Relaxed surfaces of Cu3Al (Pmmn)

Miller indices refer to the conventional cell with roughly a = 4.2 Å, b = 5.1 Å, c = 4.5 Å. A slab's termination, or an adsorbate's site, needn't be the most stable one. Unless it was free, the lattice is the bulk crystal's, which may come from another functional.

A (001) slab with S added as an adsorbate (Al8Cu24S), relaxed in RPBE with the first 16 atoms held:
33
Lattice="4.2818 5.2439 0 -4.2818 5.2439 0 0 0 21.8206" pbc="T T F"
Cu 1.07 2.618 5.949
Cu -3.211 5.248 5.949
Cu 1.07 5.248 5.949
Cu 1.07 7.862 5.949
Cu -1.07 1.311 6.537
Al -1.07 3.933 6.511
Al 3.211 3.933 6.511
Cu -1.07 6.555 6.537
Al 1.07 1.311 8.144
Al 1.07 6.555 8.144
Cu -3.211 3.933 8.199
Cu 1.07 3.933 8.199
Cu -1.07 2.626 8.882
Cu -1.07 5.24 8.882
Cu 3.211 5.24 8.882
Cu -1.07 7.87 8.882
Cu 1.07 2.676 10.413
Cu -3.211 5.189 10.413
Cu 1.07 5.262 10.428
Cu 1.07 7.847 10.428
Cu -1.045 6.555 11.136
Cu 3.186 6.555 11.136
Al -1.07 3.933 11.254
Al 3.211 3.933 11.254
Al 1.07 1.311 12.462
Cu 1.07 4.03 12.808
Cu 1.07 9.08 12.808
Al 1.07 6.555 12.857
Cu -1.022 2.616 13.492
Cu -1.119 5.25 13.492
Cu 3.26 5.25 13.492
Cu -1.119 7.86 13.492
S 1.07 1.311 14.698

A (100) slab with H added as an adsorbate (Al8Cu24H), relaxed in RPBE with the first 16 atoms held:
33
Lattice="4.5922 5.2439 0 -4.5922 5.2439 0 0 0 20.5627" pbc="T T F"
Cu 0.739 1.311 5.811
Cu -1.553 2.632 5.82
Al 0.731 3.933 5.76
Cu -1.553 5.234 5.82
Cu 3.04 5.234 5.82
Cu 0.739 6.555 5.811
Cu -1.553 7.875 5.82
Al 0.731 9.177 5.76
Al -0.761 1.311 7.933
Al -0.761 6.555 7.933
Cu 1.545 2.635 7.961
Cu -0.743 3.933 8
Cu -3.047 5.231 7.961
Cu 1.545 5.231 7.961
Cu 1.545 7.879 7.961
Cu -0.743 9.177 8
Cu 0.746 1.317 10.085
Cu -1.522 2.626 10.108
Al 0.765 3.933 10.076
Cu -1.523 5.24 10.108
Cu 3.025 5.255 10.097
Cu 0.746 6.549 10.085
Cu -1.567 7.855 10.097
Al 0.754 9.177 10.115
Cu -3.039 5.254 12.233
Cu 1.554 7.857 12.233
Cu -0.739 9.177 12.224
Al -0.771 1.277 12.267
Cu 1.528 2.617 12.279
Cu -0.749 3.933 12.305
Cu 1.528 5.25 12.279
Al -0.771 6.59 12.267
H 0.785 3.934 13.153

A (100) slab with H added as an adsorbate (Al8Cu24H), relaxed in RPBE with the first 16 atoms held:
33
Lattice="4.5922 5.2439 0 -4.5922 5.2439 0 0 0 20.5627" pbc="T T F"
Cu 0.739 1.311 5.811
Cu -1.553 2.632 5.82
Al 0.731 3.933 5.76
Cu -1.553 5.234 5.82
Cu 3.04 5.234 5.82
Cu 0.739 6.555 5.811
Cu -1.553 7.875 5.82
Al 0.731 9.177 5.76
Al -0.761 1.311 7.933
Al -0.761 6.555 7.933
Cu 1.545 2.635 7.961
Cu -0.743 3.933 8
Cu -3.047 5.231 7.961
Cu 1.545 5.231 7.961
Cu 1.545 7.879 7.961
Cu -0.743 9.177 8
Cu 0.753 1.345 10.079
Cu -1.566 2.616 10.083
Al 0.771 3.933 10.119
Cu -1.566 5.25 10.083
Cu 3.055 5.262 10.088
Cu 0.753 6.521 10.079
Cu -1.537 7.847 10.088
Al 0.721 9.177 10.157
Cu -0.792 3.933 12.214
Cu -3.078 5.255 12.237
Cu 1.514 7.855 12.237
Al -0.749 1.331 12.261
Cu 1.536 2.614 12.308
Cu 1.536 5.252 12.308
Al -0.749 6.535 12.261
Cu -0.784 9.177 12.326
H 2.262 3.933 13.184

A (100) slab with H added as an adsorbate (Al8Cu24H), relaxed in RPBE with the first 16 atoms held:
33
Lattice="4.5922 5.2439 0 -4.5922 5.2439 0 0 0 20.5627" pbc="T T F"
Cu 0.739 1.311 5.811
Cu -1.553 2.632 5.82
Al 0.731 3.933 5.76
Cu -1.553 5.234 5.82
Cu 3.04 5.234 5.82
Cu 0.739 6.555 5.811
Cu -1.553 7.875 5.82
Al 0.731 9.177 5.76
Al -0.761 1.311 7.933
Al -0.761 6.555 7.933
Cu 1.545 2.635 7.961
Cu -0.743 3.933 8
Cu -3.047 5.231 7.961
Cu 1.545 5.231 7.961
Cu 1.545 7.879 7.961
Cu -0.743 9.177 8
Cu 0.761 1.322 10.068
Cu -1.543 2.605 10.079
Al 0.781 3.916 10.132
Cu -1.554 5.247 10.109
Cu 3.049 5.251 10.113
Cu 0.734 6.549 10.062
Cu -1.538 7.838 10.058
Al 0.736 9.17 10.133
Cu -3.071 5.196 12.222
Cu 1.531 5.25 12.246
Cu 1.562 7.834 12.21
Al -0.731 1.287 12.273
Cu 1.538 2.586 12.283
Cu -0.745 3.906 12.251
Al -0.736 6.505 12.262
Cu -0.77 9.158 12.297
H -1.587 7.917 13.218

A (100) slab with S added as an adsorbate (Al8Cu24S), relaxed in RPBE with the first 16 atoms held:
33
Lattice="4.5922 5.2439 0 -4.5922 5.2439 0 0 0 20.5627" pbc="T T F"
Cu 0.739 1.311 5.811
Cu -1.553 2.632 5.82
Al 0.731 3.933 5.76
Cu -1.553 5.234 5.82
Cu 3.04 5.234 5.82
Cu 0.739 6.555 5.811
Cu -1.553 7.875 5.82
Al 0.731 9.177 5.76
Al -0.761 1.311 7.933
Al -0.761 6.555 7.933
Cu 1.545 2.635 7.961
Cu -0.743 3.933 8
Cu -3.047 5.231 7.961
Cu 1.545 5.231 7.961
Cu 1.545 7.879 7.961
Cu -0.743 9.177 8
Cu 0.743 6.555 10.042
Cu 0.737 1.314 10.089
Cu -1.548 2.611 10.093
Al 0.765 3.945 10.088
Cu -1.576 5.258 10.105
Cu 3.062 5.263 10.121
Cu -1.521 7.88 10.119
Al 0.753 9.194 10.107
Cu 1.547 2.635 12.182
Cu -0.718 3.913 12.22
Cu 1.503 5.237 12.201
Al -0.723 6.512 12.247
Cu 1.554 7.823 12.206
Al -0.783 1.371 12.319
Cu -2.935 5.218 12.285
Cu -0.776 9.071 12.306
S -4.531 5.214 13.913

A (100) slab with S added as an adsorbate (Al8Cu24S), relaxed in RPBE with the first 16 atoms held:
33
Lattice="4.5922 5.2439 0 -4.5922 5.2439 0 0 0 20.5627" pbc="T T F"
Cu 0.739 1.311 5.811
Cu -1.553 2.632 5.82
Al 0.731 3.933 5.76
Cu -1.553 5.234 5.82
Cu 3.04 5.234 5.82
Cu 0.739 6.555 5.811
Cu -1.553 7.875 5.82
Al 0.731 9.177 5.76
Al -0.761 1.311 7.933
Al -0.761 6.555 7.933
Cu 1.545 2.635 7.961
Cu -0.743 3.933 8
Cu -3.047 5.231 7.961
Cu 1.545 5.231 7.961
Cu 1.545 7.879 7.961
Cu -0.743 9.177 8
Cu -1.544 5.263 10.043
Cu 0.737 1.305 10.081
Cu -1.552 2.604 10.103
Al 0.782 3.954 10.114
Cu 3.062 5.27 10.143
Cu 0.762 6.532 10.064
Cu -1.538 7.873 10.09
Al 0.739 9.175 10.116
Cu 1.556 2.638 12.219
Cu -0.761 3.975 12.198
Cu -3 5.269 12.191
Al -0.76 6.573 12.224
Cu 1.534 7.897 12.183
Al -0.667 1.445 12.332
Cu 1.46 5.269 12.309
Cu -0.727 9.138 12.314
S 3.078 5.315 13.931

A (001) slab with Al3Cu beyond the crystal's formula (Al14Cu34), relaxed in r2SCAN:
48
Lattice="6.6149 0 0 1.3084 6.4842 0 0 0 29.0839" pbc="T T F"
Al 0.983 4.861 8.644
Al 1.71 0.043 8.665
Cu 3.636 1.619 8.725
Al 5.563 3.195 8.664
Cu 5.969 0.793 9.264
Cu 1.303 2.445 9.264
Cu 3.29 4.071 9.267
Cu 5.291 5.651 9.266
Cu 2.645 0.81 10.859
Cu 4.625 2.43 10.859
Cu 6.602 4.048 10.873
Cu 1.976 5.677 10.873
Cu 0.327 1.62 11.521
Al 2.304 3.246 11.541
Cu 4.289 4.862 11.531
Al 6.274 6.478 11.541
Al 1.656 0.003 13.076
Cu 3.635 1.621 13.076
Al 5.614 3.238 13.076
Cu 0.981 4.863 13.091
Cu 5.958 0.811 13.784
Cu 1.312 2.431 13.784
Cu 3.3 4.058 13.791
Cu 5.277 5.668 13.791
Cu 2.646 0.817 15.293
Cu 4.623 2.426 15.293
Cu 6.612 4.053 15.3
Cu 1.966 5.673 15.3
Cu 0.327 1.621 15.993
Al 2.31 3.246 16.008
Cu 4.289 4.863 16.007
Al 6.267 6.481 16.008
Al 1.649 0.006 17.543
Al 5.619 3.238 17.543
Cu 3.634 1.622 17.553
Cu 0.981 4.864 17.563
Cu 5.947 0.808 18.211
Cu 1.321 2.437 18.211
Cu 3.299 4.054 18.225
Cu 5.278 5.674 18.225
Cu 2.633 0.833 19.817
Cu 4.633 2.413 19.817
Cu 6.621 4.039 19.82
Cu 1.954 5.691 19.82
Al 6.941 1.623 20.44
Al 2.361 3.29 20.42
Cu 4.287 4.865 20.359
Al 6.214 6.441 20.419

A (001) slab with Al3Cu beyond the crystal's formula (Al8Cu16), relaxed in r2SCAN:
24
Lattice="4.1894 0 0 0 5.1192 0 0 0 26.1505" pbc="T T F"
Al 1.047 1.28 7.193
Al 1.047 3.839 7.186
Cu 3.142 0.006 7.776
Cu 3.142 2.553 7.776
Cu 1.047 0.004 9.417
Cu 1.047 2.555 9.417
Cu 3.142 1.28 10.047
Al 3.142 3.839 10.062
Al 1.047 1.28 11.631
Cu 1.047 3.839 11.641
Cu 3.142 0.003 12.307
Cu 3.142 2.556 12.307
Cu 1.047 2.563 13.843
Cu 1.047 5.116 13.843
Cu 3.142 1.28 14.51
Al 3.142 3.839 14.519
Al 1.047 1.28 16.088
Cu 1.047 3.839 16.103
Cu 3.142 2.564 16.733
Cu 3.142 5.115 16.733
Cu 1.047 2.566 18.375
Cu 1.047 5.113 18.375
Al 3.142 1.28 18.964
Al 3.142 3.839 18.957

A (001) slab with Al3Cu beyond the crystal's formula (Al8Cu16), relaxed in r2SCAN:
24
Lattice="4.1894 0 0 0 5.1192 0 0 0 26.1555" pbc="T T F"
Al 1.047 0.015 6.975
Cu 1.047 2.537 7.198
Cu 3.142 1.173 7.762
Al 3.142 3.703 7.806
Al 1.047 1.296 9.414
Cu 1.047 3.854 9.409
Cu 3.142 2.542 10.091
Cu 3.142 5.096 10.06
Cu 1.047 2.569 11.609
Cu 1.047 5.117 11.612
Cu 3.142 1.273 12.297
Al 3.142 3.838 12.322
Al 1.047 1.281 13.834
Cu 1.047 3.846 13.859
Cu 3.142 0.002 14.543
Cu 3.142 2.55 14.547
Cu 1.047 0.023 16.096
Cu 1.047 2.577 16.064
Cu 3.142 1.265 16.746
Al 3.142 3.823 16.741
Al 1.047 1.417 18.35
Cu 1.047 3.946 18.394
Cu 3.142 2.582 18.958
Al 3.142 5.105 19.181

A (001) slab with Cu8 beyond the crystal's formula (Al10Cu38), relaxed in r2SCAN:
48
Lattice="4.1894 0 0 0 10.2383 0 0 0 26.1555" pbc="T T F"
Cu 1.047 2.536 7.211
Cu 1.047 5.145 7.208
Cu 1.047 7.689 7.256
Cu 1.047 10.232 7.256
Al 3.142 3.844 7.747
Cu 3.142 1.269 7.824
Cu 3.142 6.414 7.815
Cu 3.142 8.96 7.866
Al 1.047 1.281 9.371
Cu 1.047 3.838 9.378
Al 1.047 6.397 9.365
Cu 1.047 8.96 9.378
Cu 3.142 0.003 10.101
Cu 3.142 2.569 10.09
Cu 3.142 5.111 10.086
Cu 3.142 7.677 10.096
Cu 1.047 2.566 11.588
Cu 1.047 5.113 11.581
Cu 1.047 7.685 11.574
Cu 1.047 10.233 11.582
Cu 3.142 1.283 12.322
Al 3.142 3.843 12.346
Cu 3.142 6.397 12.311
Al 3.142 8.956 12.337
Al 1.047 1.282 13.819
Cu 1.047 3.842 13.844
Al 1.047 6.396 13.809
Cu 1.047 8.955 13.834
Cu 3.142 0.005 14.574
Cu 3.142 2.554 14.581
Cu 3.142 5.125 14.575
Cu 3.142 7.672 14.568
Cu 1.047 2.561 16.06
Cu 1.047 5.127 16.069
Cu 1.047 7.669 16.066
Cu 1.047 10.235 16.055
Cu 3.142 1.278 16.778
Al 3.142 3.841 16.79
Cu 3.142 6.4 16.777
Al 3.142 8.957 16.785
Cu 1.047 1.278 18.29
Cu 1.047 3.825 18.341
Cu 1.047 8.97 18.332
Al 1.047 6.394 18.408
Cu 3.142 0.006 18.899
Cu 3.142 2.55 18.9
Cu 3.142 5.093 18.947
Cu 3.142 7.702 18.945

A (001) slab with Cu8 beyond the crystal's formula (Al4Cu20), relaxed in r2SCAN:
24
Lattice="4.1894 0 0 0 5.1192 0 0 0 26.1555" pbc="T T F"
Cu 1.047 0 7.235
Cu 1.047 2.56 7.235
Cu 3.142 1.28 7.837
Cu 3.142 3.839 7.84
Al 1.047 1.28 9.362
Cu 1.047 3.839 9.355
Cu 3.142 0 10.097
Cu 3.142 2.559 10.097
Cu 1.047 2.567 11.568
Cu 1.047 5.111 11.568
Cu 3.142 1.28 12.326
Al 3.142 3.839 12.346
Al 1.047 1.28 13.809
Cu 1.047 3.839 13.83
Cu 3.142 0.008 14.587
Cu 3.142 2.552 14.587
Cu 1.047 0 16.058
Cu 1.047 2.56 16.058
Cu 3.142 1.28 16.801
Al 3.142 3.839 16.794
Cu 1.047 1.28 18.316
Cu 1.047 3.839 18.318
Cu 3.142 0 18.921
Cu 3.142 2.56 18.921
